Relaxed structures: Fm-3m MgS(100) on I-42d CdSnP2(100)

10 cells of MgS(100) on 2 of CdSnP2(100), with [021] along [001]; the film is strained by +2.1% and −0.2% in the plane and −0.3% along its normal. The learned potential PET-MAD placed the film on the substrate, for up to three pairs of terminations. DFT then relaxed up to 6 Å on each side of the interface, with the rest of the substrate held and the rest of the film rigid, and the same atoms of each slab alone.

The interface (32 Cd, 70 Mg, 64 P, 70 S and 32 Sn atoms), relaxed in r2SCAN+rVV10:
268
Lattice="0 11.5636 0 -11.823 0 0 0 0 56" pbc="T T F"
P -7.944 8.161 7.321
P -2.032 8.161 7.321
P -9.5 9.686 7.399
P -3.588 9.686 7.399
Sn -8.384 0.091 8.781
Sn -2.473 0.091 8.781
Sn -11.76 8.886 8.789
Sn -5.849 8.886 8.789
Cd -8.512 6.327 8.999
Cd -2.601 6.327 8.999
Cd -6.423 2.183 9.194
Cd -0.512 2.183 9.194
P -10.181 1.321 10.188
P -4.269 1.321 10.188
P -7.417 4.334 10.217
P -1.505 4.334 10.217
P -10.515 7.211 10.246
P -4.603 7.211 10.246
P -7.273 10.14 10.455
P -1.362 10.14 10.455
Sn -8.922 2.884 11.716
Sn -3.011 2.884 11.716
Cd -8.908 8.645 11.728
Cd -2.996 8.645 11.728
Cd -11.722 0.061 11.825
Cd -5.81 0.061 11.825
Sn -5.928 5.75 11.753
Sn -0.017 5.75 11.753
P -7.436 1.445 13.227
P -1.524 1.445 13.227
P -10.345 4.336 13.181
P -4.434 4.336 13.181
P -7.343 7.227 13.227
P -1.431 7.227 13.227
P -10.345 10.118 13.273
P -4.434 10.118 13.273
Sn -8.867 0 14.705
Sn -2.956 0 14.705
Cd -5.912 2.891 14.705
Cd 0 2.891 14.705
Cd -8.867 5.782 14.705
Cd -2.956 5.782 14.705
Sn -5.912 8.673 14.705
Sn 0 8.673 14.705
P -7.389 10.118 16.136
P -1.478 10.118 16.136
P -10.299 1.445 16.183
P -4.387 1.445 16.183
P -7.389 4.336 16.229
P -1.478 4.336 16.229
P -10.392 7.227 16.183
P -4.48 7.227 16.183
Cd -5.912 0 17.661
Cd 0 0 17.661
Sn -8.867 2.891 17.661
Sn -2.956 2.891 17.661
Sn -5.912 5.782 17.661
Sn 0 5.782 17.661
Cd -8.867 8.673 17.661
Cd -2.956 8.673 17.661
P -7.436 1.445 19.139
P -1.524 1.445 19.139
P -10.345 4.336 19.092
P -4.434 4.336 19.092
P -7.343 7.227 19.139
P -1.431 7.227 19.139
P -10.345 10.118 19.185
P -4.434 10.118 19.185
Sn -8.867 0 20.616
Sn -2.956 0 20.616
Cd -5.912 2.891 20.616
Cd 0 2.891 20.616
Cd -8.867 5.782 20.616
Cd -2.956 5.782 20.616
Sn -5.912 8.673 20.616
Sn 0 8.673 20.616
P -7.389 10.118 22.048
P -1.478 10.118 22.048
P -10.299 1.445 22.094
P -4.387 1.445 22.094
P -7.389 4.336 22.141
P -1.478 4.336 22.141
P -10.392 7.227 22.094
P -4.48 7.227 22.094
Cd -5.912 0 23.572
Cd 0 0 23.572
Sn -8.867 2.891 23.572
Sn -2.956 2.891 23.572
Sn -5.912 5.782 23.572
Sn 0 5.782 23.572
Cd -8.867 8.673 23.572
Cd -2.956 8.673 23.572
P -7.436 1.445 25.05
P -1.524 1.445 25.05
P -10.345 4.336 25.004
P -4.434 4.336 25.004
P -7.343 7.227 25.05
P -1.431 7.227 25.05
P -10.345 10.118 25.096
P -4.434 10.118 25.096
Cd -3.141 5.935 26.415
Cd -11.704 2.787 26.487
Cd -8.872 5.762 26.53
Sn -5.88 8.684 26.533
Sn -8.808 11.485 26.526
Cd -5.908 2.876 26.579
Sn -11.762 8.673 26.567
Sn -2.976 11.552 26.563
P -1.515 4.394 27.506
P -10.182 1.387 27.995
P -4.304 1.492 28.122
P -7.471 4.297 28.096
P -10.37 7.191 28.081
P -4.623 7.168 28.056
P -7.358 10.061 28.061
P -1.515 10.055 28.07
Cd -0.303 0.383 29.209
Sn -0.492 5.956 29.179
Cd -2.51 7.921 29.216
Cd -6.259 0.476 29.323
Sn -2.897 3.314 29.255
Cd -8.269 7.968 29.366
Sn -9.111 3.055 29.561
Sn -6.218 5.913 29.637
P -0.944 2.365 30.616
P -11.341 4.068 30.637
P -4.335 4.647 30.82
P -8.036 1.194 31.032
S -6.919 1.795 32.798
Mg -4.557 2.998 32.945
S -3.535 0.481 32.97
Mg -3.507 6.208 33.041
S -9.436 6.328 33.041
S -1.163 7.442 32.996
S -4.674 8.564 32.984
S -8.185 9.748 32.993
S -11.81 10.848 32.982
Mg -9.556 0.377 33.126
Mg -1.137 1.682 33.131
Mg -11.72 5.056 33.141
Mg -7.069 7.467 33.25
Mg -10.673 8.558 33.226
Mg -2.344 9.739 33.217
Mg -5.784 10.824 33.222
S -10.44 2.719 33.296
S -2.244 4 33.288
Mg -8.293 4.067 33.343
S -6.044 5.205 33.258
Mg -3.509 0.529 35.609
S -4.753 2.779 35.63
Mg -1.173 7.408 35.629
S -9.366 0.454 35.7
S -1.142 1.618 35.714
Mg -10.6 2.79 35.746
Mg -2.32 3.98 35.733
S -11.754 5.143 35.729
Mg -5.866 5.134 35.731
Mg -9.437 6.297 35.686
S -3.522 6.295 35.71
S -10.617 8.607 35.717
Mg -4.679 8.566 35.656
Mg -8.237 9.744 35.669
S -2.339 9.753 35.714
Mg -11.796 10.903 35.661
S -5.877 10.923 35.693
Mg -7.067 1.653 35.792
S -8.228 3.954 35.795
S -7.076 7.478 35.761
Mg -9.423 0.496 38.298
S -3.511 0.496 38.298
S -7.058 1.653 38.298
Mg -1.147 1.653 38.298
S -10.605 2.809 38.298
Mg -4.694 2.809 38.298
Mg -8.24 3.965 38.298
S -2.329 3.965 38.298
Mg -11.787 5.122 38.298
S -5.876 5.122 38.298
S -9.423 6.278 38.298
Mg -3.511 6.278 38.298
Mg -7.058 7.434 38.298
S -1.147 7.434 38.298
Mg -10.605 8.591 38.298
S -4.694 8.591 38.298
S -8.24 9.747 38.298
Mg -2.329 9.747 38.298
S -11.787 10.903 38.298
Mg -5.876 10.903 38.298
S -9.423 0.496 40.88
Mg -3.511 0.496 40.88
Mg -7.058 1.653 40.88
S -1.147 1.653 40.88
Mg -10.605 2.809 40.88
S -4.694 2.809 40.88
S -8.24 3.965 40.88
Mg -2.329 3.965 40.88
S -11.787 5.122 40.88
Mg -5.876 5.122 40.88
Mg -9.423 6.278 40.88
S -3.511 6.278 40.88
S -7.058 7.434 40.88
Mg -1.147 7.434 40.88
S -10.605 8.591 40.88
Mg -4.694 8.591 40.88
Mg -8.24 9.747 40.88
S -2.329 9.747 40.88
Mg -11.787 10.903 40.88
S -5.876 10.903 40.88
Mg -9.423 0.496 43.462
S -3.511 0.496 43.462
S -7.058 1.653 43.462
Mg -1.147 1.653 43.462
S -10.605 2.809 43.462
Mg -4.694 2.809 43.462
Mg -8.24 3.965 43.462
S -2.329 3.965 43.462
Mg -11.787 5.122 43.462
S -5.876 5.122 43.462
S -9.423 6.278 43.462
Mg -3.511 6.278 43.462
Mg -7.058 7.434 43.462
S -1.147 7.434 43.462
Mg -10.605 8.591 43.462
S -4.694 8.591 43.462
S -8.24 9.747 43.462
Mg -2.329 9.747 43.462
S -11.787 10.903 43.462
Mg -5.876 10.903 43.462
S -9.422 0.493 46.013
S -1.146 1.649 46.013
S -4.693 2.805 46.013
S -8.24 3.962 46.013
S -11.787 5.118 46.013
S -3.511 6.275 46.013
S -7.058 7.431 46.013
S -10.605 8.587 46.013
S -2.329 9.744 46.013
S -5.876 10.9 46.013
Mg -3.513 0.494 46.088
Mg -7.06 1.651 46.088
Mg -10.607 2.807 46.088
Mg -2.331 3.964 46.088
Mg -5.878 5.12 46.088
Mg -9.424 6.276 46.088
Mg -1.148 7.433 46.088
Mg -4.695 8.589 46.088
Mg -8.242 9.745 46.088
Mg -11.789 10.902 46.088
Mg -9.422 0.495 48.508
Mg -1.146 1.651 48.508
Mg -4.693 2.808 48.508
Mg -8.24 3.964 48.508
Mg -11.787 5.12 48.508
Mg -3.51 6.277 48.508
Mg -7.057 7.433 48.508
Mg -10.604 8.589 48.508
Mg -2.328 9.746 48.508
Mg -5.875 10.902 48.508
S -3.511 0.492 48.689
S -7.058 1.649 48.689
S -10.605 2.805 48.689
S -2.329 3.961 48.689
S -5.876 5.117 48.689
S -9.422 6.274 48.689
S -1.147 7.43 48.689
S -4.693 8.587 48.689
S -8.24 9.743 48.689
S -11.787 10.899 48.689

The strained slab of Fm-3m MgS(100) alone (70 Mg and 70 S atoms), relaxed in r2SCAN+rVV10:
140
Lattice="0 11.5636 0 -11.823 0 0 0 0 28.8" pbc="T T F"
S -3.505 0.502 6.577
S -7.052 1.658 6.577
S -10.599 2.815 6.577
S -2.323 3.971 6.577
S -5.87 5.127 6.577
S -9.417 6.284 6.577
S -1.141 7.44 6.577
S -4.687 8.596 6.577
S -8.234 9.753 6.577
S -11.781 10.909 6.577
Mg -9.417 0.503 6.762
Mg -1.141 1.659 6.762
Mg -4.688 2.816 6.762
Mg -8.235 3.972 6.762
Mg -11.782 5.128 6.762
Mg -3.506 6.285 6.762
Mg -7.053 7.441 6.762
Mg -10.6 8.597 6.762
Mg -2.324 9.754 6.762
Mg -5.87 10.91 6.762
Mg -3.504 0.503 9.191
Mg -7.051 1.659 9.191
Mg -10.598 2.816 9.191
Mg -2.321 3.972 9.191
Mg -5.868 5.128 9.191
Mg -9.415 6.285 9.191
Mg -1.139 7.441 9.191
Mg -4.686 8.597 9.191
Mg -8.233 9.754 9.191
Mg -11.78 10.91 9.191
S -9.415 0.502 9.255
S -1.139 1.659 9.255
S -4.686 2.815 9.255
S -8.233 3.972 9.255
S -11.78 5.128 9.255
S -3.504 6.284 9.255
S -7.051 7.441 9.255
S -10.598 8.597 9.255
S -2.321 9.753 9.255
S -5.868 10.91 9.255
Mg -9.413 0.504 11.818
S -3.502 0.504 11.818
S -7.049 1.66 11.818
Mg -1.137 1.66 11.818
S -10.596 2.817 11.818
Mg -4.684 2.817 11.818
Mg -8.231 3.973 11.818
S -2.32 3.973 11.818
Mg -11.778 5.129 11.818
S -5.866 5.129 11.818
S -9.413 6.286 11.818
Mg -3.502 6.286 11.818
Mg -7.049 7.442 11.818
S -1.137 7.442 11.818
Mg -10.596 8.598 11.818
S -4.684 8.598 11.818
S -8.231 9.755 11.818
Mg -2.32 9.755 11.818
S -11.778 10.911 11.818
Mg -5.866 10.911 11.818
S -9.413 0.504 14.4
Mg -3.502 0.504 14.4
Mg -7.049 1.66 14.4
S -1.137 1.66 14.4
Mg -10.596 2.817 14.4
S -4.684 2.817 14.4
S -8.231 3.973 14.4
Mg -2.32 3.973 14.4
S -11.778 5.129 14.4
Mg -5.866 5.129 14.4
Mg -9.413 6.286 14.4
S -3.502 6.286 14.4
S -7.049 7.442 14.4
Mg -1.137 7.442 14.4
S -10.596 8.598 14.4
Mg -4.684 8.598 14.4
Mg -8.231 9.755 14.4
S -2.32 9.755 14.4
Mg -11.778 10.911 14.4
S -5.866 10.911 14.4
Mg -9.413 0.504 16.981
S -3.502 0.504 16.981
S -7.049 1.66 16.981
Mg -1.137 1.66 16.981
S -10.596 2.817 16.981
Mg -4.684 2.817 16.981
Mg -8.231 3.973 16.981
S -2.32 3.973 16.981
Mg -11.778 5.129 16.981
S -5.866 5.129 16.981
S -9.413 6.286 16.981
Mg -3.502 6.286 16.981
Mg -7.049 7.442 16.981
S -1.137 7.442 16.981
Mg -10.596 8.598 16.981
S -4.684 8.598 16.981
S -8.231 9.755 16.981
Mg -2.32 9.755 16.981
S -11.778 10.911 16.981
Mg -5.866 10.911 16.981
S -9.413 0.501 19.532
S -1.137 1.657 19.532
S -4.684 2.813 19.532
S -8.231 3.97 19.532
S -11.778 5.126 19.532
S -3.502 6.282 19.532
S -7.048 7.439 19.532
S -10.595 8.595 19.532
S -2.319 9.752 19.532
S -5.866 10.908 19.532
Mg -3.503 0.502 19.608
Mg -7.05 1.659 19.608
Mg -10.597 2.815 19.608
Mg -2.321 3.971 19.608
Mg -5.868 5.128 19.608
Mg -9.415 6.284 19.608
Mg -1.139 7.44 19.608
Mg -4.686 8.597 19.608
Mg -8.233 9.753 19.608
Mg -11.78 10.909 19.608
Mg -9.413 0.503 22.028
Mg -1.137 1.659 22.028
Mg -4.683 2.816 22.028
Mg -8.23 3.972 22.028
Mg -11.777 5.128 22.028
Mg -3.501 6.285 22.028
Mg -7.048 7.441 22.028
Mg -10.595 8.597 22.028
Mg -2.319 9.754 22.028
Mg -5.866 10.91 22.028
S -3.502 0.5 22.209
S -7.048 1.656 22.209
S -10.595 2.813 22.209
S -2.319 3.969 22.209
S -5.866 5.125 22.209
S -9.413 6.282 22.209
S -1.137 7.438 22.209
S -4.684 8.594 22.209
S -8.231 9.751 22.209
S -11.778 10.907 22.209
